Relaxed surfaces of Cu2HgGeTe2S2 (Fmm2)

Miller indices refer to the conventional cell with roughly a = 8.4 Å, b = 8.4 Å, c = 11.3 Å. A slab's termination, or an adsorbate's site, needn't be the most stable one. Unless it was free, the lattice is the bulk crystal's, which may come from another functional.

A (111) slab (12 Cu, 6 Ge, 6 Hg, 12 S and 12 Te atoms), relaxed in r2SCAN with the first 22 atoms held:
48
Lattice="6.9804 0 0 2.0074 10.6462 0 0 0 29.8688" pbc="T T F"
Te 6.627 4.61 11.691
Te 4.141 9.933 11.691
Hg 3.996 5.127 12.333
Hg 8.49 10.451 12.333
S 2.831 2.798 13.099
S 7.325 8.121 13.099
Cu 0.779 3.643 13.791
Cu 5.273 8.966 13.791
Te 6.45 1.535 14.478
Te 3.963 6.858 14.478
Ge 3.916 1.866 14.888
Ge 1.429 7.189 14.888
S 7.325 5.244 15.42
S 4.838 10.567 15.42
Cu 0.779 0.419 16.393
Cu 5.273 5.742 16.393
Te 4.141 3.485 16.894
Te 8.634 8.808 16.894
Hg 1.51 4.003 17.536
Hg 6.004 9.326 17.536
S 0.344 1.673 18.302
S 4.838 6.996 18.302
S 5.208 3.834 8.045
S 2.577 8.941 8.125
Hg 1.51 0.467 8.215
Te 6.307 7.73 8.889
Te 1.916 2.898 9.067
Cu 3.746 4.907 9.222
Cu 7.737 9.772 9.264
Ge 6.302 2.957 9.705
Ge 3.96 8.164 9.795
S 5.21 0.997 10.331
S 2.68 6.384 10.41
Cu 3.089 1.642 11.066
Cu 7.476 6.983 11.063
Cu 5.231 2.369 18.917
Cu 2.8 7.813 18.979
Te 1.382 5.729 19.706
Te 4.002 0.315 19.811
Ge 1.41 0.604 20.064
Ge 5.827 6.252 20.198
S 4.697 4.16 20.44
S 2.509 9.308 20.667
Cu 2.553 3.977 21.071
Cu 7.337 9.146 21.069
Hg 6.409 3.179 21.76
Te 5.853 7.545 22.334
Te 1.671 2.008 22.385

A (111) slab (6 Cu, 3 Ge, 3 Hg, 6 S and 6 Te atoms), relaxed in r2SCAN with the first 10 atoms held:
24
Lattice="5.8752 0 0 2.9542 6.3245 0 0 0 29.2272" pbc="T T F"
Te 1.549 1.631 11.691
Hg 2.921 5.791 12.333
S 4.539 3.749 13.099
Cu 2.904 2.247 13.791
Te 4.26 0.169 14.478
Ge 5.842 4.337 14.888
S 1.27 2.531 15.42
Cu 5.825 0.883 16.393
Te 4.47 5.226 16.894
Hg 2.888 3.062 17.536
Hg 7.102 4.121 7.17
S 4.499 6.285 8.155
Te 4.418 2.687 8.972
Cu 3.069 4.869 9.084
Ge 2.947 0.646 9.684
S 7.136 5.129 10.439
Cu 5.67 3.433 11.07
S 4.498 1.087 18.234
Cu 5.821 5.954 18.963
Te 7.128 3.836 19.667
Ge 5.704 1.639 20.137
S 4.247 6.312 20.566
Cu 3.44 4.292 20.919
Te 4.164 2.22 22.068

A (001) slab (12 Cu, 6 Ge, 6 Hg, 12 S and 12 Te atoms), relaxed in r2SCAN with the first 24 atoms held:
48
Lattice="5.8752 0 0 0.0665 11.7502 0 0 0 31.0625" pbc="T T F"
Cu 2.938 0 12.731
Cu 0.017 2.938 12.731
Cu 2.971 5.875 12.731
Cu 0.05 8.813 12.731
S 4.572 1.311 13.739
S 1.337 4.564 13.739
S 4.605 7.186 13.739
S 1.37 10.439 13.739
Ge 0 0 15.091
Ge 0.033 5.875 15.091
Hg 2.954 2.938 15.191
Hg 2.988 8.813 15.191
Te 1.372 1.364 16.81
Te 4.537 4.511 16.81
Te 1.405 7.239 16.81
Te 4.57 10.386 16.81
Cu 2.938 0 18.332
Cu 0.017 2.938 18.332
Cu 2.971 5.875 18.332
Cu 0.05 8.813 18.332
S 4.258 1.627 19.34
S 1.651 4.248 19.34
S 4.291 7.502 19.34
S 1.684 10.123 19.34
S 4.2 1.647 8.119
Cu 0.017 2.938 8.075
S 1.708 4.228 8.119
S 4.234 7.522 8.119
Cu 0.05 8.813 8.075
S 1.741 10.103 8.119
Hg 0 0 9.486
Ge 2.954 2.938 9.508
Hg 0.033 5.875 9.486
Ge 2.988 8.813 9.508
Te 1.569 1.548 11.218
Te 4.339 4.327 11.218
Te 1.602 7.423 11.218
Te 4.373 10.202 11.218
Ge 2.954 2.938 20.673
Ge 2.988 8.813 20.673
Hg 0 0 20.83
Hg 0.033 5.875 20.83
Te 1.816 1.395 22.446
Te 4.092 4.48 22.446
Te 1.849 7.271 22.446
Te 4.126 10.355 22.446
Cu 0.017 2.938 22.633
Cu 0.05 8.813 22.633

A (113) slab (8 Cu, 4 Ge, 4 Hg, 8 S and 8 Te atoms), relaxed in r2SCAN with the first 12 atoms held:
32
Lattice="5.8752 0 0 2.9875 10.4419 0 0 0 26.4251" pbc="T T F"
Te 1.582 3.526 11.305
S 7.212 7.407 11.835
Cu 5.892 5.493 11.857
Ge 5.908 9.238 12.273
Te 4.293 0.87 12.993
Cu 2.938 3.014 13.433
S 4.572 4.661 13.58
Hg 2.954 6.813 13.934
Te 4.537 9.009 14.456
Cu 5.859 0.535 15.008
S 1.303 2.448 14.986
Ge 5.875 4.28 15.424
S 1.645 3.928 7.422
Te 7.803 8.657 7.688
Cu 5.933 2.658 8.108
Hg 6.537 6.337 8.128
S 4.131 1.698 8.741
Cu 6.274 10.034 9.076
Ge 3.041 3.674 9.165
Te 4.324 5.869 9.793
Cu 2.736 7.976 10.037
S 4.573 9.511 10.431
Hg 5.975 1.24 10.79
Te 7.252 6.364 16.159
Cu 5.936 8.544 16.571
S 7.506 10.222 16.742
Hg 2.544 2.33 17.286
Cu 3.515 6.145 17.411
Te 4.695 3.965 17.726
Ge 3.34 9.852 18.038
S 4.415 7.972 18.207
Te 1.388 1.148 19.487

A (010) slab (6 Cu, 3 Ge, 3 Hg, 6 S and 6 Te atoms), relaxed in r2SCAN with the first 8 atoms held:
24
Lattice="6.9664 0 0 -2.0395 6.6612 0 0 0 24.8238" pbc="T T F"
Te 1.255 4.224 11.296
Cu 1.246 1.654 11.445
Cu 3.71 4.985 11.445
Te 5.758 0.894 11.593
S 2.189 1.234 13.528
Ge 4.376 1.916 13.528
S 4.388 4.207 13.528
Hg -0.047 5.187 13.528
Te 5.7 0.937 6.694
Te 1.171 4.286 7.204
Cu 0.763 1.823 7.913
Cu 3.407 5.398 7.913
Hg 4.721 1.661 9.112
Ge -0.085 5.216 9.281
S 2.036 0.838 9.464
S 4.722 4.469 9.464
Cu 1.191 1.726 15.544
Cu 3.626 5.017 15.544
Te 5.694 0.941 15.565
Te 1.166 4.29 15.838
Hg 3.893 2.273 17.41
S 1.799 0.926 17.587
S 4.568 4.669 17.587
Ge -0.127 5.247 18.057

A (012) slab (10 Cu, 5 Ge, 5 Hg, 10 S and 10 Te atoms), relaxed in r2SCAN with the first 14 atoms held:
40
Lattice="8.2853 0 0 -4.1426 10.0398 0 0 0 25.7152" pbc="T T F"
Ge 4.143 0.661 11.431
Hg 0 0.717 11.514
Te 0 3.472 11.613
Te 4.143 3.225 11.778
S -2.294 6.488 12.633
S 2.294 6.488 12.633
Cu 2.071 4.197 12.958
Cu 6.214 4.197 12.958
Ge 4.143 7.243 13.755
Hg 0 7.299 13.838
Te 4.143 0.014 13.937
Te 4.143 9.808 14.102
S 1.849 3.031 14.957
S 6.437 3.031 14.957
Te 4.143 9.321 7.46
S 1.791 3.076 8.118
S 6.494 3.076 8.118
Cu 1.384 0.961 8.756
Cu 6.901 0.961 8.756
Hg 4.143 4.034 9.001
Ge 0 4.071 9.072
Te 0 6.677 9.055
Te 4.143 7.081 9.194
S -1.808 9.799 10.415
S 1.808 9.799 10.415
Cu -1.964 7.452 10.553
Cu 1.964 7.452 10.553
Cu 2.064 0.791 15.205
Cu 6.222 0.791 15.205
Ge 0 3.694 16.068
Te 4.143 6.197 16.181
Te 0 6.322 16.446
Cu -2.154 7.605 16.758
Cu 2.154 7.605 16.758
Hg 4.143 2.901 17.033
S -1.846 9.731 17.227
S 1.846 9.731 17.227
Hg 0 0.627 17.943
Ge 4.143 0.653 18.493
Te 0 3.236 18.605

A (112) slab (12 Cu, 6 Ge, 6 Hg, 12 S and 12 Te atoms), relaxed in r2SCAN with the first 16 atoms held:
48
Lattice="5.8752 0 0 0.0665 16.2341 0 0 0 24.7877" pbc="T T F"
S 1.303 3.624 11.184
Ge 5.875 5.506 11.258
Hg 5.908 13.692 11.331
S 1.651 11.512 11.402
Te 1.616 15.948 11.417
Cu 5.859 1.751 11.577
Te 1.372 7.679 11.561
Cu 5.892 9.868 11.577
S 4.258 9.615 13.211
Ge 2.954 11.497 13.285
S 4.539 1.269 13.429
Hg 2.921 3.449 13.358
Te 4.503 5.705 13.444
Cu 2.938 7.742 13.604
Te 4.326 13.67 13.588
Cu 2.971 15.859 13.604
Te 1.829 4.172 6.936
Te 1.584 11.959 7.13
S 1.348 7.815 7.323
S 1.644 15.632 7.532
Hg 0.729 1.855 7.707
Ge 0.522 9.774 7.775
Cu 0.376 5.929 8.001
Cu 0.317 13.918 8.143
S 4.253 13.774 9.202
Cu 2.71 3.795 9.317
Ge 3.06 15.724 9.259
Te 4.329 1.723 9.441
S 4.56 5.391 9.373
Hg 3.166 7.546 9.431
Te 4.486 10.013 9.415
Cu 2.774 12.017 9.443
S 1.28 15.622 15.213
Ge 5.799 1.297 15.372
S 1.616 7.381 15.387
Te 1.533 11.634 15.465
Te 1.34 3.48 15.64
Cu 0.062 5.756 15.596
Hg 5.779 9.326 15.743
Cu 5.898 13.73 15.681
Hg 3.216 15.272 16.883
Cu 3.489 3.537 16.959
Cu 3.536 11.452 17.036
S 4.308 5.55 17.139
Ge 2.637 7.076 17.511
S 4.569 13.336 17.452
Te 4.53 1.361 17.631
Te 4.211 9.255 17.974
